Relaxed crystal structures

Rb4RhO4 (I4/m), relaxed in r2SCAN:
{"group": "I4/m", "cell": {"a": 10.021, "c": 4.227}, "sites": [["Rb", "8h", 0.2472, 0.4031, 0], ["Rh", "2a", 0, 0, 0], ["O", "8h", 0.0776, 0.1748, 0]]}

La2CuRhO6 (P21/c), relaxed in r2SCAN:
{"group": "P2_1/n", "cell": {"a": 5.547, "b": 5.619, "c": 7.846, "beta": 89.94}, "sites": [["La", "4e", 0.9903, 0.0489, 0.2497], ["Cu", "2c", 0, 0.5, 0], ["Rh", "2b", 0.5, 0, 0], ["O", "4e", 0.084, 0.4842, 0.2491], ["O", "4e", 0.7047, 0.2916, 0.0451], ["O", "4e", 0.2058, 0.2056, 0.9559]]}

Rb3RhO3 (Cmcm), relaxed in r2SCAN:
{"group": "Cmcm", "cell": {"a": 9.257, "b": 11.515, "c": 5.791}, "sites": [["Rb", "8g", 0.3035, 0.1148, 0.25], ["Rb", "4c", 0, 0.8912, 0.25], ["Rh", "4c", 0, 0.2944, 0.25], ["O", "4c", 0, 0.1341, 0.25], ["O", "8g", 0.1751, 0.3693, 0.25]]}

Rb3RhO3 (Cmcm), relaxed in r2SCAN:
{"group": "Cmcm", "cell": {"a": 9.581, "b": 11.317, "c": 5.836}, "sites": [["Rb", "8g", 0.29, 0.115, 0.25], ["Rb", "4c", 0, 0.8881, 0.25], ["Rh", "4c", 0, 0.314, 0.25], ["O", "4c", 0, 0.1397, 0.25], ["O", "8g", 0.1911, 0.3588, 0.25]]}

Rb4RhO5 (I4), relaxed in r2SCAN:
{"group": "I4", "cell": {"a": 10.054, "c": 4.224}, "sites": [["Rb", "8c", 0.2465, 0.4044, 0], ["Rh", "2a", 0, 0, 0.0302], ["O", "8c", 0.0779, 0.174, 0.9926], ["O", "2a", 0, 0, 0.4686]]}

Rb4RhO5 (I4), relaxed in r2SCAN:
{"group": "I4", "cell": {"a": 8.38, "c": 5.629}, "sites": [["Rb", "8c", 0.2016, 0.4006, 0.98], ["Rh", "2a", 0, 0, 0.0263], ["O", "8c", 0.2142, 0.0712, -0.0252], ["O", "2a", 0, 0, 0.3519]]}

Rb3RhO4 (I4/mmm), relaxed in r2SCAN:
{"group": "I4/mmm", "cell": {"a": 6.541, "c": 7.323}, "sites": [["Rb", "2a", 0, 0, 0], ["Rb", "4d", 0, 0.5, 0.25], ["Rh", "2b", 0, 0, 0.5], ["O", "8h", 0.2998, 0.2998, 0]]}

Rb3RhO4 (I4/mmm), relaxed in r2SCAN:
{"group": "I4/mmm", "cell": {"a": 6.591, "c": 7.51}, "sites": [["Rb", "2a", 0, 0, 0], ["Rb", "4d", 0, 0.5, 0.25], ["Rh", "2b", 0, 0, 0.5], ["O", "8h", 0.2982, 0.2982, 0]]}

Rb8Rh2O9 (P-1), relaxed in r2SCAN:
{"group": "P-1", "cell": {"a": 7.394, "b": 7.394, "c": 8.587, "alpha": 106.85, "beta": 73.13, "gamma": 94.82}, "sites": [["Rb", "2i", 0.1588, 0.3471, 0.0483], ["Rb", "2i", 0.6528, 0.1586, 0.1276], ["Rb", "2i", 0.1549, 0.3519, 0.5481], ["Rb", "2i", 0.6482, 0.1551, 0.6257], ["Rh", "2i", 0.0008, -0.0016, 0.2392], ["O", "2i", 0.9026, 0.2504, 0.3469], ["O", "2i", 0.7488, 0.9003, 0.2977], ["O", "2i", 0.0987, 0.7463, 0.1713], ["O", "2i", 0.2529, 0.0964, 0.2206], ["O", "1a", 0, 0, 0]]}

K9Rh2O9 (P1), relaxed in r2SCAN:
{"group": "P1", "cell": {"a": 6.223, "b": 6.403, "c": 9.901, "alpha": 84.45, "beta": 83.12, "gamma": 74.89}, "sites": [["K", "1a", 0.094, 0.328, 0.14], ["K", "1a", 0.893, 0.6087, 0.8502], ["K", "1a", 0.6435, 0.1016, 0.9432], ["K", "1a", 0.3208, 0.8255, 0.0711], ["K", "1a", 0.5446, 0.4202, 0.2744], ["K", "1a", 0.4513, 0.5275, 0.6975], ["K", "1a", 0.2492, 0.8913, 0.4134], ["K", "1a", 0.7179, -0.0112, 0.5845], ["K", "1a", -0.0038, 0.3962, 0.4772], ["Rh", "1a", 0.787, 0.8478, 0.2558], ["Rh", "1a", 0.1712, 0.0672, 0.7689], ["O", "1a", 0.6694, 0.7048, 0.4151], ["O", "1a", 0.872, 0.0825, 0.3211], ["O", "1a", 0.7589, 0.6848, 0.1101], ["O", "1a", 0.4942, 0.0543, 0.2158], ["O", "1a", 0.0964, 0.65, 0.2763], ["O", "1a", 0.1045, 0.8485, 0.6768], ["O", "1a", 0.2336, 0.2746, 0.8747], ["O", "1a", 0.4572, 0.8763, 0.8017], ["O", "1a", 0.8861, 0.2593, 0.732]]}

K9Rh2O9 (P1), relaxed in r2SCAN:
{"group": "P1", "cell": {"a": 6.203, "b": 6.308, "c": 9.987, "alpha": 84.44, "beta": 83.64, "gamma": 76.18}, "sites": [["K", "1a", 0.094, 0.328, 0.14], ["K", "1a", 0.9138, 0.6239, 0.851], ["K", "1a", 0.6607, 0.1203, 0.9434], ["K", "1a", 0.3406, 0.8215, 0.0627], ["K", "1a", 0.5548, 0.4271, 0.2808], ["K", "1a", 0.4716, 0.5424, 0.691], ["K", "1a", 0.2649, 0.9089, 0.4119], ["K", "1a", 0.7323, -0.0022, 0.5854], ["K", "1a", 0.0053, 0.4186, 0.4807], ["Rh", "1a", 0.7998, 0.8555, 0.2535], ["Rh", "1a", 0.1889, 0.0811, 0.7693], ["O", "1a", 0.6648, 0.6985, 0.4304], ["O", "1a", 0.8804, 0.0935, 0.3302], ["O", "1a", 0.7651, 0.679, 0.112], ["O", "1a", 0.5219, 0.0529, 0.2096], ["O", "1a", 0.0977, 0.6724, 0.2687], ["O", "1a", 0.1246, 0.8634, 0.6715], ["O", "1a", 0.2479, 0.2859, 0.8815], ["O", "1a", 0.4728, 0.8919, 0.8027], ["O", "1a", 0.9061, 0.2719, 0.7326]]}

Rb2RhO2 (C2/m), relaxed in r2SCAN:
{"group": "C2/m", "cell": {"a": 14.23, "b": 4.532, "c": 7.359, "beta": 109.12}, "sites": [["Rb", "4i", 0.1409, 0, 0.0612], ["Rb", "4i", 0.1712, 0, 0.5797], ["Rh", "4i", 0.4908, 0, 0.3331], ["O", "4i", 0.3554, 0, 0.2015], ["O", "4i", 0.3833, 0, 0.6853]]}

K4Na5Rh2O9 (P-1), relaxed in r2SCAN:
{"group": "P-1", "cell": {"a": 6.092, "b": 6.041, "c": 9.113, "alpha": 103, "beta": 72.92, "gamma": 79.6}, "sites": [["K", "2i", 0.0732, 0.3659, 0.1427], ["K", "2i", 0.6532, 0.2242, 0.9657], ["Na", "2i", 0.5313, 0.5311, 0.3564], ["Na", "2i", 0.2107, 0.9934, 0.4033], ["Na", "1g", 0, 0.5, 0.5], ["Rh", "2i", 0.7307, 0.98, 0.2737], ["O", "2i", 0.7867, 0.2521, 0.4032], ["O", "2i", 0.661, 0.7048, 0.169], ["O", "2i", 0.4531, 0.1793, 0.2604], ["O", "2i", -0.0354, 0.7871, 0.3262], ["O", "1a", 0, 0, 0]]}

K3BaRhO5 (P1), relaxed in r2SCAN:
{"group": "P1", "cell": {"a": 6.325, "b": 6.271, "c": 5.392, "alpha": 115.62, "beta": 65.02, "gamma": 99.54}, "sites": [["Ba", "1a", 0.8, 0.6, 0.38], ["K", "1a", 0.3877, 0.8154, 0.1739], ["K", "1a", 0.1868, 0.3849, 0.5766], ["K", "1a", 0.5784, 0.2065, 0.7719], ["Rh", "1a", -0.0122, -0.0005, 0.0079], ["O", "1a", -0.0219, -0.0039, 0.3612], ["O", "1a", 0.1383, 0.3198, 0.0752], ["O", "1a", 0.6934, 0.1552, 0.1692], ["O", "1a", 0.8252, 0.681, 0.9143], ["O", "1a", 0.2797, 0.8469, 0.7305]]}
